Relaxed structures from a DFT study of B at the coincidence interface of Mo(110) with Ru(0001)

They can include metastable forms and reference structures, such as a clean host or a free molecule. Learned potentials proposed many of the starting structures, and made any amorphous part.

A periodic cell (BMo90Ru64), relaxed in r2SCAN with the first 31 atoms held:
155
Lattice="-5.4571 -7.7175 0 11.8238 -2.5725 0 -0.0549 -0.0776 21.9907" pbc="T T T"
Ru -0.762 -8.306 18.39
Ru -5.352 -7.652 18.4
Ru 6.519 -7.525 18.443
Ru 1.784 -7.045 18.424
Ru 4.373 -6.079 18.427
Ru -0.421 -5.485 18.424
Ru 6.842 -4.699 18.4
Ru 9.372 -3.754 18.443
Ru 4.514 -3.25 18.439
Ru -0.374 -2.723 18.427
Ru 2.247 -1.646 18.439
Ru 4.053 -8.742 18.524
Ru -2.884 -6.584 18.488
Ru 9.046 -6.485 18.524
Ru 7.026 -2.016 18.488
Ru 2.083 -4.283 18.559
Mo -3.232 -7.916 20.695
Mo 2.267 -7.928 20.73
Mo 4.991 -7.882 20.741
Mo 7.729 -7.918 20.704
Mo -0.415 -7.815 20.73
Mo 1.317 -5.367 20.724
Mo 6.768 -5.431 20.709
Mo -1.415 -5.324 20.73
Mo 4.039 -5.251 20.724
Mo 9.545 -5.314 20.741
Mo 0.518 -2.761 20.724
Mo 5.887 -2.788 20.695
Mo 11.262 -2.821 20.709
Mo 3.181 -2.73 20.727
Mo 8.598 -2.744 20.704
Mo 1.379 -9.111 0.942
Mo 4.103 -9.117 0.948
Mo 6.832 -9.119 0.942
Mo -2.264 -6.536 0.94
Mo 8.648 -6.541 0.95
Mo 5.019 -3.96 0.942
Mo 7.737 -3.973 0.944
Mo 1.379 -1.384 0.944
Mo 4.113 -1.379 0.942
Mo 0.472 -6.529 0.969
Mo 3.193 -6.529 0.955
Mo 5.922 -6.543 0.954
Mo -0.435 -3.964 0.955
Mo 2.29 -3.956 0.961
Mo 10.467 -3.968 0.956
Mo -3.183 -7.819 3.17
Mo -0.456 -7.812 3.166
Mo 2.271 -7.817 3.164
Mo 4.999 -7.819 3.163
Mo 7.729 -7.821 3.164
Mo -1.368 -5.244 3.168
Mo 1.359 -5.24 3.171
Mo 4.092 -5.239 3.164
Mo 6.818 -5.246 3.155
Mo 9.551 -5.248 3.17
Mo 0.454 -2.667 3.168
Mo 3.183 -2.665 3.166
Mo 5.907 -2.668 3.165
Mo 8.635 -2.675 3.165
Mo 11.366 -2.678 3.16
Mo 1.345 -9.097 5.386
Mo 4.076 -9.103 5.377
Mo 6.81 -9.104 5.385
Mo -2.289 -6.525 5.391
Mo 0.435 -6.52 5.394
Mo 3.156 -6.517 5.379
Mo 5.891 -6.524 5.373
Mo 8.626 -6.527 5.384
Mo 7.716 -3.95 5.382
Mo 10.443 -3.959 5.391
Mo -0.47 -3.949 5.404
Mo 2.248 -3.938 5.383
Mo 4.983 -3.944 5.38
Mo 1.347 -1.378 5.394
Mo 4.077 -1.375 5.4
Mo 4.945 -7.82 7.546
Mo -3.203 -7.812 7.624
Mo -0.479 -7.8 7.602
Mo 2.246 -7.805 7.602
Mo 7.709 -7.818 7.589
Mo -1.4 -5.228 7.631
Mo 1.34 -5.224 7.614
Mo 4.021 -5.195 7.569
Mo 6.792 -5.221 7.571
Mo 9.516 -5.244 7.619
Mo 0.428 -2.661 7.626
Mo 5.881 -2.655 7.623
Mo 8.611 -2.665 7.607
Mo 11.335 -2.673 7.61
Mo 3.159 -2.648 7.627
Mo 5.755 -6.476 9.57
Mo 1.366 -9.148 9.847
Mo 4.063 -9.053 9.827
Mo 6.782 -9.121 9.771
Mo 0.402 -6.552 9.82
Mo 3.123 -6.465 9.847
Mo 7.673 -3.964 9.837
Mo -2.345 -6.523 9.85
Mo 8.59 -6.51 9.873
Mo 10.322 -3.963 9.851
Mo -0.429 -3.919 9.86
Mo 2.239 -3.946 9.87
Mo 4.942 -3.928 9.881
Mo 1.311 -1.412 9.866
Mo 4.119 -1.271 9.851
B 6.777 -7.422 11.175
Ru 1.186 -5.607 12.041
Ru 8.66 -2.356 12.008
Ru -3.825 -7.893 12.104
Ru -1.248 -6.838 12.137
Ru 3.633 -4.583 12.125
Ru 6.208 -3.345 12.105
Ru 1.332 -2.903 12.139
Ru 5.662 -8.924 12.178
Ru 0.856 -8.315 12.15
Ru 3.403 -7.339 12.157
Ru 5.834 -5.926 12.181
Ru -3.443 -5.274 12.218
Ru 8.437 -5.005 12.154
Ru -1.195 -4.081 12.168
Ru 3.795 -1.925 12.166
Ru -0.758 -1.324 12.17
Ru -0.698 -8.279 14.237
Ru 1.826 -7.077 14.233
Ru 4.312 -6.009 14.245
Ru -0.419 -5.497 14.239
Ru 6.862 -4.801 14.239
Ru 7.074 -2.074 14.244
Ru 4.082 -8.742 14.282
Ru -5.412 -7.705 14.252
Ru 6.589 -7.552 14.258
Ru -2.886 -6.655 14.305
Ru 2.062 -4.339 14.27
Ru -2.739 -3.891 14.307
Ru 9.365 -3.725 14.251
Ru 4.569 -3.286 14.259
Ru -0.239 -2.782 14.26
Ru 2.247 -1.636 14.266
Ru 5.66 -8.844 16.338
Ru 0.89 -8.367 16.334
Ru -3.823 -7.899 16.328
Ru -1.327 -6.794 16.343
Ru 5.926 -6.088 16.335
Ru 1.16 -5.618 16.299
Ru -3.661 -5.191 16.327
Ru 3.641 -4.568 16.333
Ru 6.137 -3.347 16.299
Ru 1.325 -2.929 16.343
Ru 8.634 -2.305 16.323
Ru 3.828 -1.851 16.316
Ru -0.887 -1.276 16.337
Ru 3.384 -7.292 16.358
Ru 8.43 -5.013 16.357
Ru -1.155 -4.077 16.354

A periodic cell (BMo89Ru64), relaxed in r2SCAN with the first 31 atoms held:
154
Lattice="-5.4571 -7.7175 0 11.8238 -2.5725 0 -0.0549 -0.0776 21.9907" pbc="T T T"
Ru -0.762 -8.306 18.39
Ru -5.352 -7.652 18.4
Ru 6.519 -7.525 18.443
Ru 1.784 -7.045 18.424
Ru 4.373 -6.079 18.427
Ru -0.421 -5.485 18.424
Ru 6.842 -4.699 18.4
Ru 9.372 -3.754 18.443
Ru 4.514 -3.25 18.439
Ru -0.374 -2.723 18.427
Ru 2.247 -1.646 18.439
Ru 4.053 -8.742 18.524
Ru -2.884 -6.584 18.488
Ru 9.046 -6.485 18.524
Ru 7.026 -2.016 18.488
Ru 2.083 -4.283 18.559
Mo -3.232 -7.916 20.695
Mo 2.267 -7.928 20.73
Mo 4.991 -7.882 20.741
Mo 7.729 -7.918 20.704
Mo -0.415 -7.815 20.73
Mo 1.317 -5.367 20.724
Mo 6.768 -5.431 20.709
Mo -1.415 -5.324 20.73
Mo 4.039 -5.251 20.724
Mo 9.545 -5.314 20.741
Mo 0.518 -2.761 20.724
Mo 5.887 -2.788 20.695
Mo 11.262 -2.821 20.709
Mo 3.181 -2.73 20.727
Mo 8.598 -2.744 20.704
Mo 1.419 -9.114 0.956
Mo 4.143 -9.118 0.964
Mo 6.871 -9.121 0.957
Mo -2.221 -6.539 0.951
Mo 0.516 -6.533 0.987
Mo 3.233 -6.533 0.971
Mo 5.962 -6.543 0.968
Mo 8.687 -6.544 0.962
Mo -0.392 -3.967 0.968
Mo 2.334 -3.96 0.975
Mo 5.062 -3.964 0.959
Mo 7.776 -3.973 0.957
Mo 10.508 -3.971 0.97
Mo 1.422 -1.389 0.957
Mo 4.155 -1.385 0.959
Mo -3.102 -7.822 3.194
Mo -0.373 -7.82 3.194
Mo 2.351 -7.821 3.198
Mo 5.075 -7.819 3.195
Mo 7.807 -7.823 3.184
Mo -1.287 -5.247 3.194
Mo 1.445 -5.248 3.202
Mo 4.17 -5.245 3.199
Mo 6.894 -5.25 3.19
Mo 9.625 -5.25 3.189
Mo 0.537 -2.674 3.19
Mo 3.267 -2.673 3.194
Mo 5.989 -2.676 3.199
Mo 8.712 -2.676 3.19
Mo 11.444 -2.677 3.182
Mo 1.476 -9.11 5.444
Mo 4.19 -9.099 5.418
Mo 6.923 -9.098 5.404
Mo -2.17 -6.531 5.417
Mo 0.56 -6.531 5.437
Mo 3.285 -6.523 5.441
Mo 6.01 -6.528 5.426
Mo 8.736 -6.533 5.411
Mo -0.352 -3.958 5.421
Mo 2.371 -3.95 5.446
Mo 5.105 -3.958 5.438
Mo 7.83 -3.958 5.425
Mo 10.558 -3.96 5.401
Mo 1.47 -1.385 5.414
Mo 4.204 -1.384 5.441
Mo -3.058 -7.807 7.647
Mo -0.331 -7.808 7.646
Mo 7.859 -7.809 7.621
Mo 9.684 -5.229 7.635
Mo 11.492 -2.663 7.614
Mo 2.408 -7.813 7.683
Mo 5.126 -7.815 7.656
Mo -1.247 -5.225 7.657
Mo 1.478 -5.229 7.673
Mo 4.218 -5.24 7.668
Mo 6.957 -5.242 7.67
Mo 3.312 -2.661 7.675
Mo 6.05 -2.678 7.687
Mo 8.802 -2.688 7.668
Mo 0.554 -2.642 7.655
B 10.694 -3.987 9.4
Mo 1.539 -9.155 9.899
Mo 4.263 -9.176 9.899
Mo 6.932 -9.155 9.856
Mo 0.541 -6.558 9.859
Mo 6.092 -6.618 9.856
Mo -2.213 -6.513 9.864
Mo 3.345 -6.456 9.896
Mo 8.807 -6.498 9.882
Mo 5.127 -3.997 9.895
Mo 2.369 -3.949 9.91
Mo 8.028 -3.926 9.89
Mo -0.316 -3.802 9.87
Mo 1.443 -1.398 9.854
Mo 4.289 -1.301 9.875
Ru 10.828 -3.815 11.497
Ru 8.049 -7.759 12.033
Ru 5.622 -8.843 12.149
Ru -3.933 -7.855 12.111
Ru 1.112 -5.586 12.075
Ru 3.598 -4.564 12.147
Ru -1.278 -4.105 12.15
Ru 6.143 -3.358 12.106
Ru 1.208 -2.879 12.096
Ru 8.557 -2.312 12.094
Ru 3.676 -1.92 12.143
Ru 0.776 -8.308 12.156
Ru 3.304 -7.383 12.157
Ru -1.347 -6.816 12.165
Ru 5.768 -6.02 12.195
Ru 8.295 -5.043 12.164
Ru 6.309 -10.311 14.196
Ru -0.772 -8.268 14.242
Ru 6.531 -7.541 14.245
Ru 1.756 -7.062 14.238
Ru -2.976 -6.59 14.236
Ru -0.482 -5.478 14.234
Ru 9.322 -3.732 14.215
Ru 4.517 -3.262 14.247
Ru -0.337 -2.73 14.21
Ru 2.155 -1.617 14.243
Ru 4.048 -8.742 14.292
Ru 9.025 -6.469 14.28
Ru 4.24 -6.002 14.265
Ru 6.78 -4.804 14.256
Ru 2.018 -4.32 14.262
Ru 7.003 -2.058 14.258
Ru 5.64 -8.854 16.332
Ru 0.85 -8.357 16.337
Ru -3.866 -7.88 16.294
Ru 8.124 -7.752 16.314
Ru -1.382 -6.783 16.328
Ru 5.89 -6.095 16.338
Ru 1.123 -5.603 16.297
Ru 8.404 -5.01 16.335
Ru 3.606 -4.555 16.34
Ru -1.192 -4.059 16.339
Ru 10.899 -3.848 16.323
Ru 6.097 -3.341 16.305
Ru 1.273 -2.91 16.324
Ru 8.6 -2.309 16.312
Ru 3.777 -1.84 16.305
Ru 3.35 -7.291 16.353

A slab (BMo90Ru64), relaxed in r2SCAN with the first 31 atoms held:
155
Lattice="-5.4571 -7.7175 0 11.8238 -2.5725 0 0 0 32.57" pbc="T T F"
Ru -0.761 -8.306 12.695
Ru -5.352 -7.652 12.705
Ru 6.519 -7.525 12.748
Ru 1.785 -7.045 12.729
Ru 4.373 -6.079 12.733
Ru -0.421 -5.485 12.729
Ru 6.843 -4.699 12.705
Ru 9.372 -3.754 12.748
Ru 4.515 -3.25 12.744
Ru -0.373 -2.723 12.733
Ru 2.247 -1.647 12.744
Ru 4.053 -8.742 12.829
Ru -2.884 -6.584 12.793
Ru 9.047 -6.485 12.829
Ru 7.027 -2.016 12.793
Ru 2.083 -4.283 12.865
Mo -3.232 -7.916 15
Mo 2.268 -7.928 15.035
Mo 4.991 -7.882 15.046
Mo 7.729 -7.918 15.009
Mo -0.414 -7.815 15.035
Mo 1.317 -5.367 15.029
Mo 6.769 -5.432 15.014
Mo -1.415 -5.324 15.035
Mo 4.04 -5.251 15.029
Mo 9.545 -5.314 15.046
Mo 0.519 -2.761 15.029
Mo 5.887 -2.788 15
Mo 11.263 -2.821 15.014
Mo 3.182 -2.73 15.032
Mo 8.598 -2.745 15.009
Ru 5.663 -8.872 6.51
Ru 0.883 -8.382 6.508
Ru -3.888 -7.896 6.503
Ru 8.158 -7.74 6.5
Ru 3.388 -7.262 6.509
Ru -1.378 -6.782 6.508
Ru 5.892 -6.131 6.516
Ru 1.119 -5.647 6.505
Ru 8.392 -5.009 6.511
Ru 3.622 -4.539 6.499
Ru -1.158 -4.049 6.509
Ru 10.896 -3.88 6.516
Ru 6.125 -3.402 6.502
Ru 1.332 -2.921 6.499
Ru 8.626 -2.281 6.5
Ru 3.841 -1.798 6.5
Ru 4.069 -8.707 8.543
Ru -0.704 -8.227 8.517
Ru 6.582 -7.569 8.535
Ru 1.802 -7.083 8.523
Ru -2.963 -6.595 8.529
Ru 4.302 -5.974 8.528
Ru -0.46 -5.483 8.523
Ru 6.815 -4.826 8.518
Ru 2.04 -4.348 8.53
Ru -2.748 -3.888 8.543
Ru 9.312 -3.712 8.535
Ru 4.531 -3.247 8.518
Ru -0.248 -2.756 8.528
Ru 11.819 -2.577 8.518
Ru 7.045 -2.096 8.529
Ru 2.247 -1.632 8.518
Ru 5.651 -8.851 10.636
Ru 0.877 -8.367 10.633
Ru -3.839 -7.895 10.604
Ru 8.15 -7.749 10.628
Ru 3.374 -7.274 10.642
Ru -1.365 -6.782 10.633
Ru 5.91 -6.1 10.631
Ru 1.142 -5.616 10.607
Ru 8.411 -5.015 10.636
Ru 3.626 -4.55 10.638
Ru -1.166 -4.063 10.641
Ru 6.111 -3.355 10.603
Ru 1.317 -2.92 10.638
Ru 8.619 -2.291 10.628
Ru 3.819 -1.828 10.597
Ru -0.905 -1.281 10.631
Mo 4.066 -9.201 17.25
Mo 6.792 -9.204 17.244
Mo -2.303 -6.621 17.243
Mo 7.7 -4.056 17.246
Mo 4.982 -4.046 17.248
Mo 1.341 -1.471 17.249
Mo 4.075 -1.466 17.246
Mo 6.797 -1.479 17.241
Mo 0.433 -6.617 17.276
Mo 3.155 -6.615 17.256
Mo 5.886 -6.628 17.257
Mo 8.61 -6.626 17.255
Mo 10.432 -4.053 17.253
Mo -0.473 -4.048 17.259
Mo 2.253 -4.043 17.263
Mo -3.207 -7.908 19.474
Mo -0.48 -7.905 19.468
Mo 2.254 -7.913 19.474
Mo 4.98 -7.903 19.471
Mo 7.707 -7.91 19.472
Mo -1.393 -5.334 19.475
Mo 1.339 -5.335 19.478
Mo 4.07 -5.331 19.473
Mo 6.794 -5.34 19.47
Mo 9.524 -5.337 19.476
Mo 0.432 -2.762 19.471
Mo 3.161 -2.759 19.474
Mo 5.885 -2.765 19.476
Mo 8.61 -2.77 19.467
Mo 11.339 -2.765 19.468
Mo 1.33 -9.192 21.695
Mo 4.069 -9.196 21.707
Mo 6.803 -9.198 21.699
Mo -2.299 -6.623 21.701
Mo 0.424 -6.618 21.705
Mo 3.152 -6.616 21.702
Mo 5.885 -6.625 21.697
Mo 8.614 -6.622 21.705
Mo 10.44 -4.057 21.698
Mo -0.482 -4.05 21.705
Mo 2.251 -4.05 21.703
Mo 4.979 -4.05 21.703
Mo 7.706 -4.047 21.7
Mo 1.343 -1.479 21.704
Mo 4.067 -1.479 21.706
Mo -3.202 -7.913 23.944
Mo -0.488 -7.905 23.944
Mo 2.235 -7.899 23.939
Mo 4.962 -7.935 23.903
Mo 1.333 -5.329 23.947
Mo 6.796 -5.336 23.925
Mo 0.435 -2.77 23.946
Mo 11.357 -2.773 23.94
Mo 8.63 -2.739 23.902
Mo 7.703 -7.912 23.951
Mo -1.41 -5.323 23.96
Mo 4.067 -5.343 23.952
Mo 9.524 -5.331 23.952
Mo 3.178 -2.777 23.958
Mo 5.89 -2.759 23.953
Mo 4.068 -9.194 26.016
Mo 1.311 -9.175 26.067
Mo 6.823 -9.214 26.067
Mo 5.844 -6.689 26.067
Mo -2.298 -6.618 26.08
Mo 0.417 -6.608 26.07
Mo 3.137 -6.608 26.067
Mo -0.495 -4.052 26.076
Mo 2.261 -4.05 26.078
Mo 10.455 -4.065 26.067
Mo 7.748 -3.984 26.066
Mo 1.353 -1.493 26.069
Mo 4.066 -1.483 26.08
Mo 8.55 -6.58 26.184
Mo 5.041 -4.092 26.183
B 6.797 -5.336 27.326

A slab (BMo90Ru64), relaxed in r2SCAN with the first 31 atoms held:
155
Lattice="-5.4571 -7.7175 0 11.8238 -2.5725 0 0 0 32.57" pbc="T T F"
Ru -0.761 -8.306 12.695
Ru -5.352 -7.652 12.705
Ru 6.519 -7.525 12.748
Ru 1.785 -7.045 12.729
Ru 4.373 -6.079 12.733
Ru -0.421 -5.485 12.729
Ru 6.843 -4.699 12.705
Ru 9.372 -3.754 12.748
Ru 4.515 -3.25 12.744
Ru -0.373 -2.723 12.733
Ru 2.247 -1.647 12.744
Ru 4.053 -8.742 12.829
Ru -2.884 -6.584 12.793
Ru 9.047 -6.485 12.829
Ru 7.027 -2.016 12.793
Ru 2.083 -4.283 12.865
Mo -3.232 -7.916 15
Mo 2.268 -7.928 15.035
Mo 4.991 -7.882 15.046
Mo 7.729 -7.918 15.009
Mo -0.414 -7.815 15.035
Mo 1.317 -5.367 15.029
Mo 6.769 -5.432 15.014
Mo -1.415 -5.324 15.035
Mo 4.04 -5.251 15.029
Mo 9.545 -5.314 15.046
Mo 0.519 -2.761 15.029
Mo 5.887 -2.788 15
Mo 11.263 -2.821 15.014
Mo 3.182 -2.73 15.032
Mo 8.598 -2.745 15.009
B 2.257 -1.607 5.426
Ru -3.946 -7.775 6.445
Ru 1.269 -3.022 6.448
Ru 3.977 -1.82 6.44
Ru 5.66 -8.867 6.509
Ru 0.884 -8.384 6.508
Ru 8.157 -7.737 6.499
Ru 3.389 -7.251 6.511
Ru -1.35 -6.741 6.506
Ru 5.884 -6.132 6.522
Ru 1.132 -5.66 6.505
Ru 8.404 -5.004 6.513
Ru 3.653 -4.589 6.5
Ru -1.171 -4.04 6.508
Ru 10.835 -3.866 6.518
Ru 6.132 -3.4 6.501
Ru 8.627 -2.291 6.505
Ru 4.065 -8.703 8.548
Ru -0.708 -8.216 8.511
Ru 6.581 -7.569 8.54
Ru 1.807 -7.085 8.533
Ru -2.954 -6.59 8.526
Ru 4.302 -5.98 8.537
Ru -0.455 -5.475 8.528
Ru 6.82 -4.828 8.523
Ru 2.053 -4.353 8.529
Ru 9.306 -3.712 8.544
Ru 4.536 -3.259 8.523
Ru -0.26 -2.746 8.527
Ru 11.809 -2.579 8.52
Ru 7.045 -2.097 8.535
Ru 2.246 -1.634 8.507
Ru 9.074 -6.458 8.553
Ru 5.652 -8.852 10.637
Ru 0.872 -8.368 10.632
Ru -3.838 -7.895 10.593
Ru 8.15 -7.752 10.628
Ru 3.376 -7.275 10.65
Ru -1.365 -6.78 10.646
Ru 5.911 -6.1 10.636
Ru 1.143 -5.613 10.607
Ru 8.41 -5.015 10.643
Ru -1.163 -4.063 10.642
Ru 6.111 -3.354 10.605
Ru 1.318 -2.918 10.628
Ru 8.617 -2.29 10.633
Ru 3.818 -1.826 10.587
Ru -0.9 -1.279 10.645
Ru 3.625 -4.55 10.652
Mo 6.792 -9.203 17.246
Mo -2.303 -6.62 17.243
Mo 7.699 -4.056 17.245
Mo 4.982 -4.045 17.247
Mo 1.341 -1.471 17.248
Mo 4.075 -1.465 17.247
Mo 6.798 -1.479 17.244
Mo 4.066 -9.2 17.253
Mo 0.434 -6.616 17.275
Mo 3.156 -6.614 17.258
Mo 5.886 -6.626 17.256
Mo 8.61 -6.625 17.254
Mo 10.43 -4.052 17.256
Mo -0.472 -4.048 17.257
Mo 2.252 -4.042 17.262
Mo -3.209 -7.908 19.474
Mo -0.479 -7.905 19.468
Mo 2.252 -7.911 19.473
Mo 4.977 -7.907 19.474
Mo 7.705 -7.911 19.471
Mo -1.394 -5.333 19.473
Mo 1.338 -5.336 19.479
Mo 4.069 -5.332 19.471
Mo 6.794 -5.339 19.468
Mo 9.525 -5.335 19.474
Mo 0.432 -2.761 19.472
Mo 3.161 -2.759 19.472
Mo 5.887 -2.763 19.474
Mo 8.612 -2.765 19.47
Mo 11.34 -2.766 19.468
Mo 1.337 -9.195 21.7
Mo 4.069 -9.195 21.702
Mo 6.796 -9.193 21.703
Mo -2.298 -6.624 21.7
Mo 0.429 -6.622 21.702
Mo 3.158 -6.622 21.705
Mo 5.885 -6.621 21.701
Mo 8.614 -6.621 21.703
Mo 10.434 -4.05 21.701
Mo -0.48 -4.049 21.705
Mo 2.249 -4.049 21.703
Mo 4.979 -4.049 21.7
Mo 7.706 -4.049 21.703
Mo 1.338 -1.474 21.7
Mo 4.067 -1.477 21.705
Mo -3.209 -7.907 23.945
Mo -0.481 -7.909 23.945
Mo 2.249 -7.908 23.945
Mo 4.977 -7.909 23.945
Mo 7.706 -7.908 23.943
Mo -1.39 -5.335 23.945
Mo 1.34 -5.334 23.946
Mo 4.067 -5.335 23.946
Mo 6.797 -5.335 23.946
Mo 9.524 -5.336 23.945
Mo 0.429 -2.763 23.946
Mo 3.158 -2.763 23.943
Mo 5.887 -2.762 23.945
Mo 8.615 -2.763 23.944
Mo 11.344 -2.762 23.946
Mo 1.339 -9.194 26.067
Mo 4.069 -9.193 26.069
Mo 6.795 -9.193 26.068
Mo -2.3 -6.621 26.067
Mo 0.43 -6.621 26.069
Mo 3.158 -6.621 26.066
Mo 5.888 -6.622 26.068
Mo 8.616 -6.621 26.069
Mo 2.247 -4.051 26.069
Mo -0.48 -4.049 26.067
Mo 4.976 -4.049 26.067
Mo 7.706 -4.05 26.067
Mo 10.433 -4.048 26.067
Mo 1.34 -1.478 26.067
Mo 4.068 -1.476 26.067

A slab (BMo89Ru64), relaxed in r2SCAN with the first 31 atoms held:
154
Lattice="-5.4571 -7.7175 0 11.8238 -2.5725 0 0 0 32.57" pbc="T T F"
Ru -0.761 -8.306 12.695
Ru -5.352 -7.652 12.705
Ru 6.519 -7.525 12.748
Ru 1.785 -7.045 12.729
Ru 4.373 -6.079 12.733
Ru -0.421 -5.485 12.729
Ru 6.843 -4.699 12.705
Ru 9.372 -3.754 12.748
Ru 4.515 -3.25 12.744
Ru -0.373 -2.723 12.733
Ru 2.247 -1.647 12.744
Ru 4.053 -8.742 12.829
Ru -2.884 -6.584 12.793
Ru 9.047 -6.485 12.829
Ru 7.027 -2.016 12.793
Ru 2.083 -4.283 12.865
Mo -3.232 -7.916 15
Mo 2.268 -7.928 15.035
Mo 4.991 -7.882 15.046
Mo 7.729 -7.918 15.009
Mo -0.414 -7.815 15.035
Mo 1.317 -5.367 15.029
Mo 6.769 -5.432 15.014
Mo -1.415 -5.324 15.035
Mo 4.04 -5.251 15.029
Mo 9.545 -5.314 15.046
Mo 0.519 -2.761 15.029
Mo 5.887 -2.788 15
Mo 11.263 -2.821 15.014
Mo 3.182 -2.73 15.032
Mo 8.598 -2.745 15.009
Ru 5.664 -8.871 6.511
Ru 0.883 -8.382 6.51
Ru -3.888 -7.896 6.504
Ru 8.158 -7.74 6.502
Ru 3.388 -7.262 6.511
Ru -1.378 -6.782 6.51
Ru 5.893 -6.131 6.518
Ru 1.12 -5.647 6.507
Ru 8.392 -5.009 6.512
Ru 3.622 -4.538 6.501
Ru -1.158 -4.049 6.51
Ru 10.896 -3.88 6.517
Ru 6.125 -3.402 6.503
Ru 1.332 -2.921 6.5
Ru 8.626 -2.281 6.502
Ru 3.842 -1.798 6.501
Ru 4.069 -8.707 8.544
Ru -0.704 -8.227 8.518
Ru 6.582 -7.569 8.537
Ru 1.802 -7.082 8.524
Ru -2.963 -6.594 8.53
Ru 4.302 -5.974 8.529
Ru -0.46 -5.482 8.524
Ru 6.816 -4.826 8.52
Ru 2.04 -4.348 8.531
Ru -2.748 -3.888 8.544
Ru 9.312 -3.711 8.536
Ru 4.531 -3.246 8.52
Ru -0.248 -2.756 8.529
Ru 7.045 -2.096 8.53
Ru 2.247 -1.632 8.519
Ru -0.004 -0.004 8.519
Ru 5.652 -8.851 10.637
Ru 0.877 -8.367 10.634
Ru -3.839 -7.895 10.605
Ru 8.15 -7.749 10.629
Ru 3.374 -7.274 10.642
Ru -1.365 -6.781 10.634
Ru 5.91 -6.1 10.632
Ru 1.142 -5.616 10.608
Ru 8.412 -5.015 10.637
Ru 3.626 -4.55 10.639
Ru -1.166 -4.063 10.642
Ru 6.111 -3.354 10.604
Ru 1.317 -2.92 10.639
Ru 8.619 -2.291 10.628
Ru 3.819 -1.828 10.598
Ru -0.905 -1.281 10.632
Mo 6.791 -9.204 17.246
Mo -2.304 -6.621 17.245
Mo 7.699 -4.058 17.245
Mo 4.981 -4.045 17.249
Mo 1.34 -1.472 17.25
Mo 4.074 -1.467 17.246
Mo 6.798 -1.48 17.245
Mo 4.066 -9.201 17.254
Mo 0.433 -6.618 17.275
Mo 3.155 -6.615 17.259
Mo 5.886 -6.627 17.256
Mo 8.609 -6.626 17.254
Mo 10.428 -4.052 17.252
Mo -0.472 -4.047 17.26
Mo 2.254 -4.045 17.259
Mo -3.209 -7.911 19.476
Mo -0.479 -7.907 19.468
Mo 2.25 -7.913 19.476
Mo 4.974 -7.908 19.472
Mo 7.701 -7.912 19.47
Mo -1.394 -5.336 19.474
Mo 1.337 -5.337 19.482
Mo 4.068 -5.334 19.471
Mo 6.79 -5.34 19.467
Mo 9.523 -5.336 19.477
Mo 0.43 -2.763 19.463
Mo 3.16 -2.76 19.476
Mo 5.886 -2.764 19.475
Mo 8.609 -2.765 19.474
Mo 11.34 -2.769 19.47
Mo 1.328 -9.192 21.713
Mo 4.068 -9.199 21.705
Mo 6.788 -9.199 21.696
Mo -2.3 -6.627 21.687
Mo 0.426 -6.625 21.703
Mo 3.159 -6.626 21.705
Mo 5.884 -6.623 21.706
Mo 8.613 -6.616 21.694
Mo 2.244 -4.051 21.7
Mo 4.98 -4.052 21.701
Mo 10.439 -4.056 21.703
Mo -0.479 -4.049 21.705
Mo 7.705 -4.049 21.705
Mo 1.334 -1.479 21.702
Mo 4.068 -1.48 21.705
Mo -3.204 -7.899 23.938
Mo 2.251 -7.915 23.941
Mo 7.709 -7.913 23.902
Mo -1.406 -5.342 23.935
Mo 4.065 -5.338 23.948
Mo 3.167 -2.769 23.946
Mo 5.889 -2.765 23.943
Mo -0.511 -7.892 23.968
Mo 4.969 -7.917 23.957
Mo 1.343 -5.349 23.951
Mo 6.796 -5.331 23.954
Mo 9.516 -5.339 23.951
Mo 0.432 -2.771 23.959
Mo 8.615 -2.768 23.951
Mo 11.343 -2.758 23.955
B -2.7 -6.324 25.606
Mo 6.872 -9.19 26.044
Mo 8.631 -6.683 26.039
Mo 0.469 -6.628 26.033
Mo 5.903 -6.65 26.045
Mo -0.472 -4.052 26.039
Mo 1.34 -1.512 26.04
Mo 4.069 -1.521 26.029
Mo 4.056 -9.198 26.072
Mo 3.143 -6.606 26.083
Mo 2.256 -4.064 26.072
Mo 4.948 -4.043 26.078
Mo 7.708 -4.037 26.068
Mo 10.42 -4.038 26.069
Mo 6.797 -1.479 26.064
